Relaxed point defects in CuCo3Ge4 (R3)

Each is one defect in a periodic cell, named by the atoms that it adds and removes. Nearby atoms may have rearranged, and its site needn't be the most stable one. Unless it was free, the lattice is the bulk crystal's, which may come from another functional.

As in place of one Co atom (AsCo23Cu8Ge32, net moment 8.9 μB), relaxed in r2SCAN:
64
Lattice="-6.5627 -3.789 -5.3652 -6.5627 3.789 5.3652 0 7.578 -5.3652" pbc="T T T"
Cu -6.559 3.698 -9.547
Ge -7.203 2.189 -7.593
Ge -4.907 4.029 -7.59
Ge -7.543 4.879 -7.526
Cu -6.573 -0.008 -6.887
Cu -9.874 5.705 -6.881
Cu -3.286 5.686 -6.919
Co -5.589 2.41 -5.759
Co -5.836 5.315 -5.756
Co -8.307 3.704 -5.689
Ge -7.115 -1.771 -5.208
Ge -4.317 6.932 -4.96
Ge -4.959 0.252 -4.902
Ge -7.604 1.469 -4.946
Ge -3.93 4.134 -4.916
Ge -10.489 4.228 -4.887
Ge -1.637 5.858 -4.924
Ge -8.195 5.97 -4.937
Ge -10.837 7.05 -4.882
Cu -3.288 1.888 -4.23
Cu -9.889 2.011 -4.196
Cu -6.538 7.599 -4.135
Ge -6.575 3.848 -4
As -8.145 -0.526 -3.326
Co -5.72 -1.385 -3.083
Co -5.813 1.573 -3.077
Co -2.364 4.267 -3.067
Co -11.535 5.598 -3.055
Co -4.982 5.588 -3.068
Co -2.554 7.103 -3.091
Co -8.903 4.382 -3.043
Co -9.089 7.248 -3.041
Ge -1.645 2.126 -2.295
Ge -3.917 0.386 -2.242
Ge -10.45 0.467 -2.155
Ge -8.218 2.15 -2.233
Ge -4.301 3.237 -2.225
Ge -10.845 3.286 -2.21
Ge -7.201 6.052 -2.213
Ge -4.921 7.781 -2.175
Ge -7.56 8.906 -2.225
Cu -6.546 3.816 -1.504
Ge -9.838 5.725 -1.326
Ge -3.305 5.686 -1.326
Ge -6.543 0.098 -1.247
Co -2.323 0.378 -0.444
Co -11.451 1.846 -0.378
Co -4.995 1.827 -0.409
Co -2.482 3.392 -0.375
Co -9.081 3.486 -0.354
Co -5.609 6.157 -0.381
Co -8.254 7.457 -0.374
Co -5.82 9.141 -0.368
Co -8.873 0.57 -0.314
Ge -7.179 2.294 0.482
Ge -4.838 4.02 0.502
Ge -7.556 5.122 0.455
Ge -3.381 1.655 1.291
Ge -6.544 7.574 1.34
Ge -9.827 1.962 1.369
Co -5.534 2.355 2.29
Co -8.243 3.688 2.294
Co -5.81 5.345 2.301
Ge -6.522 3.727 3.978

As in place of one Cu atom (AsCo24Cu7Ge32, net moment 9.2 μB), relaxed in r2SCAN:
64
Lattice="-6.5627 -3.789 -5.3652 -6.5627 3.789 5.3652 0 7.578 -5.3652" pbc="T T T"
As -6.561 3.79 -9.23
Ge -7.267 2.162 -7.416
Ge -4.795 3.992 -7.416
Ge -7.615 5.218 -7.416
Cu -6.523 -0.049 -6.936
Cu -9.902 5.68 -6.935
Cu -3.251 5.742 -6.936
Co -5.581 2.365 -5.7
Co -8.283 3.657 -5.7
Co -5.813 5.352 -5.7
Ge -7.184 -1.532 -4.99
Ge -1.637 5.91 -4.989
Ge -10.856 6.995 -4.989
Ge -4.887 0.218 -4.928
Ge -7.547 1.289 -4.86
Ge -10.489 4.13 -4.927
Ge -3.898 4.186 -4.86
Ge -8.232 5.898 -4.859
Ge -4.301 7.025 -4.928
Cu -9.821 1.883 -4.236
Cu -3.274 1.921 -4.236
Cu -6.581 7.571 -4.236
Ge -6.559 3.791 -4.013
Co -5.617 -1.432 -3.063
Co -8.25 -0.135 -3.053
Co -5.802 1.531 -3.073
Co -8.894 4.265 -3.072
Co -2.313 4.29 -3.053
Co -11.552 5.588 -3.062
Co -4.981 5.577 -3.073
Co -9.113 7.219 -3.053
Co -2.506 7.218 -3.063
Ge -10.466 0.362 -2.263
Ge -3.917 0.379 -2.268
Ge -1.636 2.121 -2.263
Ge -10.834 3.209 -2.268
Ge -4.925 7.785 -2.268
Ge -7.574 8.89 -2.263
Ge -8.191 2.106 -2.234
Ge -4.283 3.22 -2.234
Ge -7.202 6.048 -2.234
Cu -6.558 3.791 -1.548
Ge -6.542 0.037 -1.34
Ge -9.818 5.654 -1.34
Ge -3.316 5.682 -1.34
Co -8.872 0.481 -0.39
Co -2.373 0.499 -0.443
Co -11.502 1.812 -0.443
Co -4.97 1.803 -0.407
Co -9.074 3.409 -0.407
Co -2.535 3.443 -0.39
Co -5.632 6.161 -0.407
Co -8.269 7.45 -0.39
Co -5.8 9.062 -0.443
Ge -7.191 2.256 0.438
Ge -4.913 4.011 0.438
Ge -7.572 5.107 0.438
Ge -9.854 1.878 1.316
Ge -3.254 1.894 1.316
Ge -6.568 7.602 1.316
Co -5.616 2.347 2.248
Co -8.281 3.697 2.248
Co -5.78 5.33 2.248
Ge -6.559 3.791 3.983

As in place of one Ge atom (AsCo24Cu8Ge31, net moment 7.9 μB), relaxed in r2SCAN:
64
Lattice="-6.5627 -3.789 -5.3652 -6.5627 3.789 5.3652 0 7.578 -5.3652" pbc="T T T"
Cu -6.559 3.791 -9.593
Ge -7.192 2.251 -7.602
Ge -4.91 4.013 -7.601
Ge -7.576 5.11 -7.602
Cu -6.555 -0.004 -6.915
Cu -9.848 5.686 -6.914
Cu -3.273 5.691 -6.915
Co -8.255 3.696 -5.751
Co -5.793 5.31 -5.752
Co -5.63 2.37 -5.75
Ge -7.193 -1.54 -4.916
Ge -4.912 0.221 -4.91
Ge -7.582 1.287 -4.923
Ge -10.474 4.152 -4.909
Ge -3.88 4.157 -4.923
Ge -8.215 5.929 -4.924
Ge -1.625 5.907 -4.915
Ge -10.858 7.006 -4.915
Ge -4.29 7.003 -4.91
Cu -9.836 1.901 -4.228
Cu -3.281 1.899 -4.227
Cu -6.558 7.575 -4.225
As -6.558 3.792 -4.055
Co -5.622 -1.421 -3.066
Co -8.262 -0.107 -3.065
Co -5.795 1.527 -3.064
Co -8.9 4.263 -3.064
Co -2.33 4.266 -3.064
Co -11.542 5.586 -3.065
Co -4.981 5.581 -3.065
Co -9.084 7.215 -3.065
Co -2.515 7.21 -3.066
Ge -10.475 0.364 -2.23
Ge -3.914 0.363 -2.228
Ge -8.197 2.109 -2.214
Ge -1.632 2.113 -2.23
Ge -10.851 3.216 -2.228
Ge -4.283 3.214 -2.214
Ge -7.197 6.051 -2.213
Ge -4.912 7.795 -2.228
Ge -7.569 8.896 -2.229
Cu -6.559 3.791 -1.5
Ge -6.557 0.004 -1.347
Ge -9.84 5.684 -1.347
Ge -3.28 5.686 -1.347
Co -8.907 0.489 -0.383
Co -2.337 0.472 -0.383
Co -11.543 1.794 -0.383
Co -4.983 1.792 -0.376
Co -9.079 3.427 -0.376
Co -2.525 3.407 -0.382
Co -5.615 6.156 -0.376
Co -8.244 7.476 -0.382
Co -5.796 9.106 -0.383
Ge -7.196 2.25 0.465
Ge -4.907 4.01 0.466
Ge -7.573 5.112 0.466
Ge -9.845 1.902 1.338
Ge -3.28 1.89 1.338
Ge -6.552 7.582 1.338
Co -5.615 2.369 2.304
Co -8.262 3.683 2.305
Co -5.8 5.32 2.305
Ge -6.559 3.791 4.018
